Relaxed crystal structures

Ba2CaMoO6 (I4/m), relaxed in r2SCAN+rVV10:
{"group": "I4/m", "cell": {"a": 5.897, "c": 8.398}, "sites": [["Ba", "4d", 0, 0.5, 0.25], ["Ca", "2a", 0, 0, 0], ["Mo", "2b", 0, 0, 0.5], ["O", "4e", 0, 0, 0.2711], ["O", "8h", 0.2984, 0.2445, 0]]}

CsTl3Mo2O8 (P-3m1), relaxed in r2SCAN+rVV10:
{"group": "P-3m1", "cell": {"a": 6.261, "c": 8.333}, "sites": [["Tl", "1a", 0, 0, 0], ["Cs", "1b", 0, 0, 0.5], ["Tl", "2d", "1/3", "2/3", 0.8143], ["Mo", "2d", "1/3", "2/3", 0.3044], ["O", "2d", "1/3", "2/3", 0.5183], ["O", "6i", 0.1808, 0.8192, 0.23]]}

Na4MoO4Te (P-42m), relaxed in r2SCAN+rVV10:
{"group": "P-42m", "cell": {"a": 5.146, "c": 8.47}, "sites": [["Na", "4m", 0, 0.5, 0.2821], ["Mo", "1a", 0, 0, 0], ["O", "4n", 0.1949, 0.1949, 0.1248], ["Te", "1b", 0.5, 0.5, 0.5]]}

BaSrCdMoO6 (P21), relaxed in r2SCAN+rVV10:
{"group": "P2_1", "cell": {"a": 5.823, "b": 5.822, "c": 8.225, "beta": 89.79}, "sites": [["Ba", "2a", 0.7459, 0.015, 0.0005], ["Sr", "2a", 0.7541, 0.9646, 0.4998], ["Cd", "2a", 0.2453, -0.0056, 0.7502], ["Mo", "2a", 0.7454, 0.497, 0.7406], ["O", "2a", 0.7995, 0.4925, 0.9735], ["O", "2a", 0.6761, 0.5177, 0.5163], ["O", "2a", 0.4911, 0.2962, 0.7707], ["O", "2a", 1.0073, 0.6959, 0.708], ["O", "2a", 0.9459, 0.2386, 0.7067], ["O", "2a", 0.5522, 0.7599, 0.7742]]}

BaSrCdMoO6 (R-3), relaxed in r2SCAN+rVV10:
{"group": "R-3", "cell": {"a": 5.859, "c": 28.102}, "sites": [["Ba", "6c", 0, 0, 0.375], ["Sr", "6c", 0, 0, 0.126], ["Cd", "3a", 0, 0, 0], ["Cd", "3b", 0, 0, 0.5], ["Mo", "6c", 0, 0, 0.2478], ["O", "18f", 0.3615, 0.225, 0.0461], ["O", "18f", 0.965, 0.4134, 0.1245]]}

Ba2Sr2MgCdMo2O12 (R-3), relaxed in r2SCAN+rVV10:
{"group": "R-3", "cell": {"a": 5.725, "c": 28.091}, "sites": [["Ba", "6c", 0, 0, 0.3756], ["Sr", "6c", 0, 0, 0.1251], ["Cd", "3a", 0, 0, 0], ["Mg", "3b", 0, 0, 0.5], ["Mo", "6c", 0, 0, 0.2447], ["O", "18f", 0.3553, 0.2063, 0.0485], ["O", "18f", 0.9833, 0.4524, 0.1266]]}

Ba2PbMoO6 (P21/c), relaxed in r2SCAN+rVV10:
{"group": "P2_1/n", "cell": {"a": 6.139, "b": 6.046, "c": 8.568, "beta": 88.79}, "sites": [["Ba", "4e", 0.9928, 0.0221, 0.2484], ["Mo", "2c", 0, 0.5, 0], ["Pb", "2b", 0.5, 0, 0], ["O", "4e", 0.0798, 0.484, 0.2157], ["O", "4e", 0.7629, 0.2999, 0.0431], ["O", "4e", 0.1907, 0.254, 0.9531]]}

Sr2CdMoO6 (P21/c), relaxed in r2SCAN:
{"group": "P2_1/n", "cell": {"a": 5.722, "b": 5.848, "c": 8.123, "beta": 89.94}, "sites": [["Sr", "4e", 0.9907, 0.0448, 0.2513], ["Mo", "2c", 0, 0.5, 0], ["Cd", "2b", 0.5, 0, 0], ["O", "4e", 0.0815, 0.4737, 0.2283], ["O", "4e", 0.7294, 0.3134, 0.0391], ["O", "4e", 0.1826, 0.231, 0.9533]]}

Ba2Sr4Cd3Mo3O18 (P-3), relaxed in r2SCAN+rVV10:
{"group": "P-3", "cell": {"a": 5.846, "c": 13.974}, "sites": [["Cd", "1a", 0, 0, 0], ["Cd", "2d", "1/3", "2/3", 0.3274], ["Mo", "2d", "1/3", "2/3", 0.8375], ["Mo", "1b", 0, 0, 0.5], ["Sr", "2d", "1/3", "2/3", 0.0806], ["Sr", "2c", 0, 0, 0.2526], ["Ba", "2d", "1/3", "2/3", 0.584], ["O", "6g", 0.3688, 0.2591, 0.0848], ["O", "6g", 0.9674, 0.4097, 0.2409], ["O", "6g", 0.6956, 0.8845, 0.4203]]}

Ba4Sr4CaCd3Mo4O24 (P-1), relaxed in r2SCAN:
{"group": "P-1", "cell": {"a": 10.187, "b": 5.883, "c": 10.018, "alpha": 90.01, "beta": 70.18, "gamma": 90}, "sites": [["Cd", "1a", 0, 0, 0], ["Cd", "1e", 0.5, 0.5, 0], ["Cd", "1f", 0.5, 0, 0.5], ["Ca", "1g", 0, 0.5, 0.5], ["Ba", "2i", 0.6247, -0.0005, 0.1243], ["Ba", "2i", 0.1265, 0.5005, 0.1219], ["Sr", "2i", 0.8712, -0.0007, 0.3784], ["Sr", "2i", 0.3773, 0.5001, 0.376], ["Mo", "2i", 0.7525, -0.0006, 0.7435], ["Mo", "2i", 0.2519, 0.5009, 0.7433], ["O", "2i", 0.1353, 0.0455, 0.138], ["O", "2i", 0.634, 0.5443, 0.1395], ["O", "2i", 0.8413, 0.2507, 0.1368], ["O", "2i", 0.3407, 0.7486, 0.1392], ["O", "2i", 0.8847, 0.7074, 0.1398], ["O", "2i", 0.3862, 0.2052, 0.1375], ["O", "2i", 0.3575, 0.9306, 0.3732], ["O", "2i", 0.8587, 0.4305, 0.3715], ["O", "2i", 0.6675, 0.7545, 0.3745], ["O", "2i", 0.1708, 0.2591, 0.3719], ["O", "2i", 0.6015, 0.3076, 0.3721], ["O", "2i", 0.0994, 0.8139, 0.3729]]}

Ba4Sr5Cd3Mo4O24 (P-1), relaxed in r2SCAN:
{"group": "P-1", "cell": {"a": 10.183, "b": 5.868, "c": 10.19, "alpha": 90.16, "beta": 70.81, "gamma": 90.24}, "sites": [["Cd", "1a", 0, 0, 0], ["Cd", "1e", 0.5, 0.5, 0], ["Cd", "1f", 0.5, 0, 0.5], ["Sr", "1g", 0, 0.5, 0.5], ["Ba", "2i", 0.6319, -0.0034, 0.1137], ["Ba", "2i", 0.1231, 0.5066, 0.129], ["Sr", "2i", 0.8457, -0.0147, 0.3916], ["Sr", "2i", 0.4041, 0.4942, 0.3539], ["Mo", "2i", 0.7494, -0.0034, 0.7444], ["Mo", "2i", 0.2472, 0.5108, 0.7483], ["O", "2i", 0.149, 0.0566, 0.1294], ["O", "2i", 0.6345, 0.5424, 0.1395], ["O", "2i", 0.8623, 0.291, 0.1036], ["O", "2i", 0.3447, 0.7485, 0.1448], ["O", "2i", 0.8652, 0.7486, 0.1704], ["O", "2i", 0.3935, 0.208, 0.1414], ["O", "2i", 0.356, 0.918, 0.3776], ["O", "2i", 0.8733, 0.4054, 0.3487], ["O", "2i", 0.6417, 0.6858, 0.3981], ["O", "2i", 0.1893, 0.2618, 0.3726], ["O", "2i", 0.6308, 0.2391, 0.3365], ["O", "2i", 0.0935, 0.8352, 0.3636]]}
